Relaxed surfaces of VTiMgO4 (P4122)

Miller indices refer to the conventional cell with roughly a = 6.0 Å, c = 8.4 Å. A slab's termination, or an adsorbate's site, needn't be the most stable one. Unless it was free, the lattice is the bulk crystal's, which may come from another functional.

A (110) slab (16 Mg, 64 O, 16 Ti and 16 V atoms), relaxed in r2SCAN+U:
112
Lattice="8.4214 0 0 0 8.5075 0 0 0 31.7149" pbc="T T F"
Mg 6.744 7.144 8.208
O 6.586 0.789 8.278
O 8.402 2.9 8.342
O 4.147 7.379 8.333
V 6.364 3.033 8.437
O 2.172 5.524 8.372
O 0.207 7.52 8.416
O 1.96 0.808 8.498
O 6.309 5.229 8.502
V 4.173 5.325 8.523
O 4.286 3.249 8.602
Ti 2.244 7.375 8.647
Ti 0.077 1.089 8.651
Mg 1.055 4.228 9.322
Mg 5.102 0.179 9.448
Ti 4.136 3.163 10.4
O 6.337 7.277 10.351
O 0.026 0.989 10.512
O 6.198 3.285 10.49
Ti 6.354 5.279 10.457
V 0.036 7.384 10.548
O 2.147 7.476 10.506
V 2.115 1.085 10.581
O 4.362 5.186 10.551
O 8.318 5.28 10.636
O 4.177 1.258 10.681
O 2.198 3.197 10.655
Mg 7.359 2.176 11.635
Mg 3.196 6.309 11.666
O 6.449 5.32 12.498
O 4.068 3.194 12.57
O 0.007 7.273 12.623
V 6.328 7.43 12.581
V 4.214 1.093 12.742
O 2.11 1.217 12.67
Ti 2.134 3.137 12.739
O 0.129 3.317 12.698
O 1.979 5.186 12.706
Ti 0.011 5.342 12.713
O 6.318 1.018 12.813
O 4.228 7.495 12.813
Mg 5.267 4.265 13.698
Mg 1.039 8.497 13.758
O 8.411 5.277 14.637
Ti 6.319 1.121 14.741
O 2.1 3.236 14.666
Ti 4.217 7.397 14.738
O 6.193 7.567 14.716
O 4.343 0.94 14.826
O 6.312 3.043 14.818
V 8.419 3.178 14.79
V 2.102 5.336 14.797
O 4.212 5.473 14.824
O 8.302 1.08 14.927
O 2.24 7.443 14.92
Mg 7.35 6.41 15.832
Mg 3.14 2.098 15.883
O 6.45 1.064 16.795
O 4.091 7.428 16.788
O 0.001 3.034 16.891
V 6.313 3.171 16.918
V 4.208 5.33 16.925
O 2.101 5.464 16.896
O 0.132 7.568 16.889
O 1.982 0.94 16.999
Ti 0.006 1.11 16.977
O 6.31 5.271 17.049
Ti 2.108 7.386 16.974
O 4.201 3.231 17.078
Mg 5.25 0.011 17.957
Mg 1.056 4.243 18.017
O 0.018 1.013 18.901
O 2.108 7.49 18.902
Ti 4.221 3.165 19.002
O 6.19 3.321 19.009
O 4.34 5.19 19.017
Ti 6.344 5.37 18.976
O 6.321 7.29 19.045
V 0.004 7.414 18.973
V 2.117 1.077 19.134
O 4.218 1.234 19.092
O 8.279 5.314 19.145
O 2.238 3.188 19.217
Mg 7.407 2.198 20.049
Mg 3.148 6.331 20.08
O 8.388 7.249 21.034
O 4.107 3.227 21.079
O 6.409 5.31 21.06
V 6.326 7.422 21.133
O 6.358 1.032 21.208
V 4.247 1.123 21.167
O 0.151 3.321 21.164
O 1.987 5.222 21.225
O 4.236 7.518 21.203
Ti 2.143 3.228 21.257
Ti 8.347 5.344 21.315
O 2.126 1.231 21.364
Mg 0.891 8.328 22.267
Mg 5.266 4.28 22.393
Ti 6.454 1.133 23.068
O 0.076 5.258 23.113
Ti 4.287 7.418 23.064
V 8.384 3.183 23.192
O 2.098 3.279 23.213
O 6.171 7.7 23.217
O 4.418 0.988 23.299
O 6.382 2.983 23.343
V 2.153 5.475 23.278
O 8.358 1.129 23.382
O 4.191 5.607 23.373
O 2.375 7.718 23.437
Mg 2.534 1.364 23.507

A (110) slab (16 Mg, 64 O, 16 Ti and 16 V atoms, net moment 2 μB), relaxed in r2SCAN+U with the first 56 atoms held:
112
Lattice="8.4214 0 0 0 8.5075 0 0 0 30.7787" pbc="T T F"
Mg 7.369 2.155 11.604
Mg 3.158 6.352 11.604
O 4.083 3.178 12.54
O 6.444 5.33 12.54
O 2.102 1.211 12.628
O 0.003 7.296 12.628
V 4.211 1.077 12.681
Ti 2.105 3.134 12.723
O 0.128 3.318 12.68
O 1.978 5.19 12.68
Ti 0 5.373 12.723
V 6.316 7.43 12.681
O 6.319 1.024 12.815
O 4.208 7.483 12.815
Mg 5.263 4.254 13.702
Mg 1.053 0 13.759
O 2.109 3.229 14.646
O 8.418 5.278 14.646
Ti 6.316 1.12 14.738
Ti 4.211 7.388 14.738
O 4.338 0.936 14.782
O 6.313 3.042 14.833
V 0 3.176 14.78
V 2.105 5.331 14.78
O 4.214 5.465 14.833
O 6.188 7.571 14.782
O 8.294 1.076 14.921
O 2.233 7.432 14.921
Mg 3.158 2.099 15.857
Mg 7.369 6.409 15.857
O 6.444 1.076 16.794
O 4.083 7.432 16.794
O 1.978 0.936 16.933
O 0.003 3.042 16.882
V 6.316 3.176 16.935
V 4.211 5.331 16.935
O 2.102 5.465 16.882
O 0.128 7.571 16.933
Ti 0 1.12 16.977
Ti 2.105 7.388 16.977
O 4.208 3.229 17.069
O 6.319 5.278 17.069
Mg 5.263 0 17.956
Mg 1.053 4.254 18.012
O 8.418 1.024 18.9
O 2.109 7.483 18.9
V 2.105 1.077 19.034
Ti 4.211 3.134 18.991
O 6.188 3.318 19.035
O 4.338 5.19 19.035
Ti 6.316 5.373 18.991
V 0 7.43 19.034
O 4.214 1.211 19.087
O 6.313 7.296 19.087
O 2.233 3.178 19.175
O 8.294 5.33 19.175
Mg 3.115 2.128 7.353
Mg 7.382 6.403 7.353
O 6.527 1.071 8.324
O 4.004 7.428 8.33
O 1.967 0.908 8.383
O 0.009 2.97 8.378
O 2.103 5.533 8.383
O 0.141 7.596 8.383
V 6.375 3.127 8.461
V 4.163 5.37 8.457
Ti 8.356 1.128 8.618
O 4.223 3.237 8.553
O 6.311 5.261 8.554
Ti 2.175 7.374 8.618
Mg 5.261 0.003 9.375
Mg 1.051 4.254 9.433
O 0.03 1.005 10.47
V 2.134 1.095 10.529
Ti 4.205 3.127 10.472
O 6.188 3.314 10.514
O 4.338 5.194 10.515
Ti 6.322 5.385 10.474
V 8.393 7.411 10.529
O 2.076 7.502 10.471
O 4.229 1.209 10.569
O 6.298 7.302 10.565
O 2.231 3.187 10.653
O 8.296 5.321 10.654
Mg 7.386 2.174 20.088
Mg 3.142 6.335 20.088
O 4.093 3.187 21.07
O 6.435 5.321 21.07
O 6.278 0.999 21.202
V 4.177 1.098 21.173
O 2.087 1.196 21.151
O 0.127 3.306 21.192
O 1.98 5.202 21.192
O 0.021 7.312 21.151
V 6.352 7.41 21.172
O 4.25 7.508 21.202
Ti 2.143 3.099 21.26
Ti 8.385 5.408 21.261
Mg 5.264 4.254 22.342
Mg 1.053 0 22.404
Ti 6.316 1.056 23.06
O 1.973 3.354 23.106
O 0.133 5.153 23.106
Ti 4.212 7.452 23.06
O 4.378 0.88 23.239
V 8.36 3.136 23.18
V 2.168 5.371 23.18
O 6.15 7.628 23.238
O 8.231 1.205 23.33
O 6.435 2.993 23.278
O 4.093 5.514 23.278
O 2.297 7.302 23.33

A (001) slab (16 Mg, 64 O, 16 Ti and 16 V atoms), relaxed in r2SCAN+U:
112
Lattice="8.5075 0 0 0 8.5075 0 0 0 31.5429" pbc="T T F"
Mg 6.367 8.499 7.356
O 3.163 0.813 8.291
O 7.44 1.275 8.366
O 5.452 3.338 8.447
O 7.269 5.116 8.36
O 3.403 5.596 8.41
O 1.227 7.496 8.413
V 1.082 1.05 8.464
V 5.281 5.268 8.498
O 0.803 3.143 8.589
Ti 7.367 3.241 8.639
O 5.265 7.374 8.556
Ti 3.047 7.479 8.606
Mg 4.222 2.087 9.324
Mg 0.017 6.279 9.328
Ti 1.196 3.167 10.439
V 7.425 1.052 10.498
O 1.005 1.225 10.52
O 3.084 3.208 10.5
O 7.523 3.153 10.486
V 3.184 5.32 10.504
O 5.277 5.489 10.505
O 3.304 7.424 10.464
Ti 5.465 7.453 10.511
O 7.363 7.455 10.488
O 5.324 0.945 10.612
O 1.08 5.186 10.617
Mg 2.12 0.023 11.595
Mg 6.373 4.291 11.608
O 1.094 3.324 12.471
O 5.349 7.576 12.484
O 7.29 1.021 12.604
Ti 5.362 1.132 12.62
O 5.279 3.047 12.632
V 3.184 3.173 12.621
O 3.049 5.272 12.611
Ti 1.125 5.35 12.602
O 1.028 7.283 12.628
V 7.447 7.432 12.607
O 3.322 1.076 12.749
O 7.578 5.336 12.747
Mg 0.002 2.165 13.637
Mg 4.254 6.417 13.656
O 5.193 1.079 14.59
O 0.941 5.326 14.589
O 1.209 1.028 14.702
Ti 3.13 1.123 14.73
O 3.233 3.043 14.73
V 5.333 3.179 14.733
O 5.469 5.281 14.705
Ti 7.397 5.379 14.722
O 7.488 7.299 14.717
V 1.082 7.428 14.728
O 7.434 3.317 14.84
O 3.183 7.572 14.847
Mg 2.101 4.255 15.774
Mg 6.355 8.506 15.768
O 3.18 0.937 16.703
O 7.437 5.189 16.696
V 1.079 1.075 16.81
O 7.487 1.211 16.813
Ti 7.384 3.131 16.813
O 5.463 3.226 16.841
V 5.336 5.333 16.815
O 3.234 5.462 16.826
Ti 3.143 7.382 16.821
O 1.216 7.48 16.838
O 0.94 3.175 16.953
O 5.194 7.435 16.953
Mg 4.256 2.088 17.906
Mg 0 6.344 17.887
O 7.576 3.178 18.794
O 3.324 7.426 18.796
V 7.438 1.081 18.922
O 1.025 1.206 18.911
Ti 1.109 3.122 18.923
O 3.036 3.233 18.939
V 3.193 5.329 18.936
O 5.282 5.478 18.915
Ti 5.378 7.411 18.94
O 7.303 7.489 18.932
O 5.348 0.93 19.072
O 1.096 5.185 19.059
Mg 6.374 4.231 19.948
Mg 2.119 8.47 19.935
O 1.07 3.309 20.931
O 5.333 7.575 20.926
O 7.338 1.045 21.043
O 5.259 3.028 21.023
V 3.172 3.201 21.045
Ti 1.212 5.308 21.032
O 1.023 7.272 21.038
V 7.437 7.441 21.039
O 3.269 1.101 21.057
Ti 5.45 1.087 21.104
O 3.109 5.306 21.055
O 7.558 5.337 21.079
Mg 8.476 2.166 22.219
Mg 4.27 6.482 22.215
Ti 3.113 1.012 22.904
Ti 7.301 5.282 22.937
O 5.056 1.11 22.953
O 1.011 5.387 22.987
V 1.028 7.493 23.045
O 1.198 0.916 23.096
V 5.335 3.204 23.079
O 5.481 5.266 23.13
O 7.657 7.165 23.133
O 3.186 2.978 23.177
O 3.015 7.645 23.183
O 7.417 3.441 23.252
Mg 2.113 4.262 24.186

A (101) slab (24 Mg, 96 O, 24 Ti and 24 V atoms, net moment 2 μB), relaxed in r2SCAN+U with the first 68 atoms held:
168
Lattice="11.9707 0 0 5.9245 10.4018 0 0 0 29.3852" pbc="T T F"
Mg 3.814 0.454 11.649
Mg 9.759 0.477 11.617
Mg 6.736 5.678 11.617
Mg 12.762 5.655 11.649
Ti 3.819 3.867 12.245
V 9.774 3.919 12.245
V 6.751 9.12 12.245
Ti 12.766 9.068 12.245
Mg 6.787 2.182 12.841
Mg 15.734 7.383 12.841
Mg 12.772 2.228 12.873
Mg 9.749 7.429 12.873
O 5.187 3.168 13.404
O 14.135 8.369 13.404
O 6.721 0.313 13.477
O 0.924 0.384 13.53
O 2.396 3.226 13.475
O 3.698 5.514 13.477
O 9.872 5.585 13.53
O 11.344 8.427 13.475
O 3.81 0.381 13.623
O 9.825 0.581 13.575
O 8.386 3.046 13.578
O 11.177 3.132 13.609
O 12.758 5.582 13.623
O 6.801 5.782 13.575
O 5.363 8.247 13.578
O 8.154 8.333 13.609
Ti 9.755 2.191 14.628
Ti 6.732 7.392 14.628
V 3.799 2.208 14.676
V 5.28 4.832 14.693
V 8.293 4.82 14.709
Ti 11.236 4.883 14.693
V 12.747 7.409 14.676
V 14.228 10.033 14.693
V 17.241 10.021 14.709
Ti 8.213 10.084 14.693
Ti 14.308 4.838 14.757
Ti 11.285 10.039 14.757
O 5.295 1.249 15.807
O 9.876 3.907 15.762
O 3.702 3.98 15.811
O 12.787 4.068 15.776
O 14.243 6.45 15.807
O 6.852 9.108 15.762
O 12.649 9.181 15.811
O 9.764 9.268 15.776
O 2.354 1.215 15.855
O 8.494 1.344 15.908
O 11.126 1.342 15.91
O 11.301 6.416 15.855
O 5.471 6.545 15.908
O 8.103 6.543 15.91
O 6.772 4.089 15.981
O 15.72 9.29 15.981
Mg 6.837 2.212 16.544
Mg 12.782 2.234 16.512
Mg 9.759 7.435 16.512
Mg 15.785 7.413 16.544
Ti 9.865 0.424 17.14
V 3.85 0.475 17.14
Ti 6.842 5.624 17.14
V 12.797 5.676 17.14
Mg 9.81 3.94 17.736
Mg 6.787 9.14 17.736
Mg 3.824 3.986 17.768
Mg 12.772 9.186 17.768
Ti 12.755 2.195 7.57
Mg 12.694 5.757 8.247
Mg 3.829 0.407 8.261
Mg 9.703 0.407 8.296
Mg 6.759 5.668 8.324
O 2.221 1.383 8.358
O 11.333 1.361 8.409
O 12.739 3.865 8.363
O 5.344 1.34 8.811
O 8.17 1.367 8.77
O 6.795 3.836 8.779
O 9.734 3.846 8.79
O 3.837 4.034 8.757
O 14.29 6.546 8.808
O 5.163 6.563 8.786
O 8.326 6.589 8.784
O 11.15 6.602 8.797
O 6.741 8.991 8.792
O 9.714 9.022 8.756
O 15.739 9.011 8.778
O 12.741 9.223 8.782
Ti 3.751 5.644 9.645
Ti 6.769 0.449 9.658
Ti 8.283 3.108 9.742
Ti 8.271 8.242 9.737
V 0.811 0.419 9.784
V 2.303 3.086 9.765
V 5.325 3.053 9.755
Ti 11.274 3.069 9.793
V 9.749 5.694 9.792
V 11.183 8.248 9.753
V 14.269 8.248 9.757
Ti 5.262 8.289 9.782
O 6.846 2.147 10.867
O 12.687 2.235 10.868
O 9.748 2.3 10.904
O 8.333 4.697 10.931
O 11.169 4.751 10.92
O 9.665 7.432 10.913
O 15.792 7.353 10.87
O 6.736 7.51 10.924
O 8.189 9.9 10.922
O 17.247 9.883 10.943
O 3.817 2.348 11.035
O 5.115 4.698 10.997
O 14.427 4.762 11.006
O 12.727 7.571 11.025
O 11.401 9.921 10.995
O 14.061 9.902 10.994
O 8.202 4.911 18.316
O 17.163 10.169 18.324
O 9.779 2.051 18.415
O 5.405 4.963 18.381
O 6.715 7.279 18.428
O 12.84 7.346 18.419
O 14.36 10.167 18.351
O 3.882 2.131 18.459
O 6.816 2.109 18.513
O 12.816 2.304 18.483
O 11.418 4.815 18.457
O 14.207 4.884 18.459
O 15.764 7.306 18.517
O 9.788 7.502 18.512
O 8.368 10.073 18.463
O 11.194 10.091 18.47
Ti 14.2 6.553 19.504
V 15.75 9.148 19.543
Ti 5.26 1.339 19.56
V 2.3 1.353 19.613
V 11.367 1.371 19.644
V 6.798 3.927 19.571
V 8.268 6.538 19.633
V 11.315 6.535 19.608
Ti 9.777 9.129 19.607
Ti 8.384 1.316 19.659
Ti 12.774 3.905 19.683
Ti 5.367 6.521 19.7
O 3.923 0.459 20.575
O 9.749 0.529 20.599
O 0.832 0.561 20.599
O 2.253 3.059 20.593
O 11.374 3.057 20.631
O 12.9 5.61 20.574
O 6.85 0.606 20.707
O 6.678 5.693 20.657
O 14.32 8.15 20.696
O 5.41 2.912 20.801
O 8.205 2.924 20.786
O 3.811 5.84 20.76
O 5.178 8.145 20.805
O 9.797 5.765 21.011
O 8.371 8.254 21.043
O 11.273 8.278 21.01
Mg 3.829 3.944 21.123
Mg 9.786 3.869 21.205
Mg 6.711 9.197 21.179
Mg 12.919 9.222 21.452
Ti 9.848 7.429 21.801
V 15.641 7.481 22.038
V 6.802 2.155 22.086

A (102) slab (24 Mg, 96 O, 24 Ti and 24 V atoms), relaxed in r2SCAN+U with the first 72 atoms held:
168
Lattice="12.0314 0 0 0 14.6859 0 0 0 25.1447" pbc="T T F"
O 4.431 1.165 10.686
O 10.446 1.165 10.686
V 1.524 4.829 10.848
V 7.539 4.829 10.848
O 1.585 8.347 10.8
O 7.601 8.347 10.8
V 4.492 12.172 10.848
V 10.508 12.172 10.848
Mg 1.524 14.024 10.836
Mg 7.54 14.024 10.836
O 1.585 1.312 10.895
O 7.601 1.312 10.895
Mg 1.524 10.32 10.859
Mg 7.54 10.32 10.859
O 4.431 8.493 11.009
O 10.446 8.493 11.009
O 2.909 3.457 11.652
O 8.925 3.457 11.652
V 0 7.285 11.699
V 6.016 7.285 11.699
O 0.132 3.536 11.757
O 6.148 3.536 11.757
Ti 3.008 7.203 11.756
Ti 9.024 7.203 11.756
O 5.883 10.875 11.752
O 11.899 10.875 11.752
O 3.107 10.947 11.861
O 9.122 10.947 11.861
O 1.581 6.147 12.499
O 4.435 6.143 12.494
O 7.597 6.147 12.499
O 10.45 6.143 12.494
Mg 4.492 0.546 12.561
Mg 10.508 0.546 12.561
Ti 1.424 2.365 12.572
Ti 7.44 2.365 12.572
Mg 4.492 4.184 12.584
Mg 10.508 4.184 12.584
Ti 4.591 9.708 12.572
Ti 10.607 9.708 12.572
O 1.581 13.269 12.646
O 7.597 13.269 12.646
O 4.435 13.273 12.651
O 10.45 13.273 12.651
O 3.107 8.469 13.284
O 9.122 8.469 13.284
O 0.132 1.194 13.388
O 6.148 1.194 13.388
O 5.883 8.541 13.393
O 11.899 8.541 13.393
V 0 12.131 13.446
V 6.016 12.131 13.446
Ti 3.008 12.213 13.389
Ti 9.024 12.213 13.389
O 2.909 1.273 13.493
O 8.925 1.273 13.493
O 4.431 10.923 14.136
O 10.446 10.923 14.136
O 1.585 3.418 14.249
O 7.601 3.418 14.249
Mg 1.524 5.392 14.309
Mg 7.54 5.392 14.309
V 4.492 7.244 14.297
V 10.508 7.244 14.297
Mg 1.524 9.096 14.286
Mg 7.54 9.096 14.286
O 1.585 11.069 14.345
O 7.601 11.069 14.345
V 1.524 14.587 14.297
V 7.539 14.587 14.297
O 4.431 3.565 14.458
O 10.446 3.565 14.458
V 4.559 2.429 7.363
V 10.575 2.429 7.363
O 1.578 13.264 7.388
O 7.593 13.264 7.388
Mg 1.533 0.48 7.553
Mg 7.548 0.48 7.553
O 4.419 13.426 7.619
O 10.435 13.426 7.619
V 1.715 9.734 7.699
V 7.731 9.734 7.699
O 2.912 8.266 8.222
O 8.928 8.266 8.222
Ti 2.971 12.32 8.209
Ti 8.986 12.32 8.209
O 5.879 1.143 8.267
O 11.894 1.143 8.267
O 3.142 1.235 8.348
O 9.158 1.236 8.348
O 0.228 8.474 8.29
O 6.244 8.474 8.29
V 5.989 12.283 8.274
V 12.005 12.283 8.273
O 4.409 11.079 8.985
O 10.425 11.079 8.985
O 4.436 3.49 9.129
O 10.452 3.49 9.129
Mg 4.524 9.111 9.05
Mg 10.54 9.112 9.051
O 1.533 11.09 9.056
O 7.549 11.089 9.056
Ti 4.575 14.63 9.137
Ti 10.591 14.631 9.137
Ti 1.486 7.446 9.167
Ti 7.502 7.446 9.167
O 1.574 3.486 9.272
O 7.59 3.486 9.272
Mg 4.531 5.39 9.319
Mg 10.547 5.39 9.319
Ti 2.94 2.482 9.925
Ti 8.956 2.482 9.925
O 0.179 6.142 9.875
O 6.195 6.142 9.875
O 3.103 13.41 9.879
O 9.118 13.41 9.879
V 6.011 2.364 9.996
V 12.027 2.364 9.996
O 2.915 6.187 10.02
O 8.931 6.187 10.02
O 5.896 13.469 9.955
O 11.912 13.469 9.955
O 2.913 13.281 15.014
O 8.929 13.281 15.014
V 0.011 2.35 15.141
V 6.027 2.35 15.142
O 3.111 6.011 15.232
O 5.882 5.976 15.213
O 9.126 6.011 15.232
O 11.897 5.976 15.213
O 0.269 13.373 15.172
O 6.285 13.373 15.172
Ti 3.065 2.234 15.305
Ti 9.08 2.234 15.305
O 1.611 1.174 15.768
O 4.448 1.165 15.849
O 7.627 1.174 15.768
O 10.463 1.165 15.848
Mg 4.551 13.941 15.797
Mg 10.566 13.941 15.797
O 1.559 8.25 16.048
O 7.574 8.25 16.048
Ti 4.634 4.636 16.129
Ti 10.65 4.636 16.129
Mg 4.461 10.405 16.139
Mg 10.477 10.405 16.139
Ti 1.496 11.877 16.083
Ti 7.511 11.877 16.083
O 4.473 8.372 16.153
O 10.489 8.372 16.153
O 3.116 3.594 16.716
O 9.132 3.594 16.716
Ti 2.983 7.138 16.68
Ti 8.998 7.138 16.68
V 0.04 7.239 16.746
V 6.056 7.239 16.746
O 5.976 3.641 16.824
O 11.992 3.641 16.824
O 0.092 11.125 16.803
O 6.108 11.125 16.803
O 2.961 11.345 16.901
O 8.976 11.345 16.901
O 4.495 6.12 17.441
O 10.51 6.12 17.441
Mg 1.568 4.368 17.492
Mg 7.584 4.368 17.492
O 1.556 6.287 17.646
O 7.572 6.287 17.646
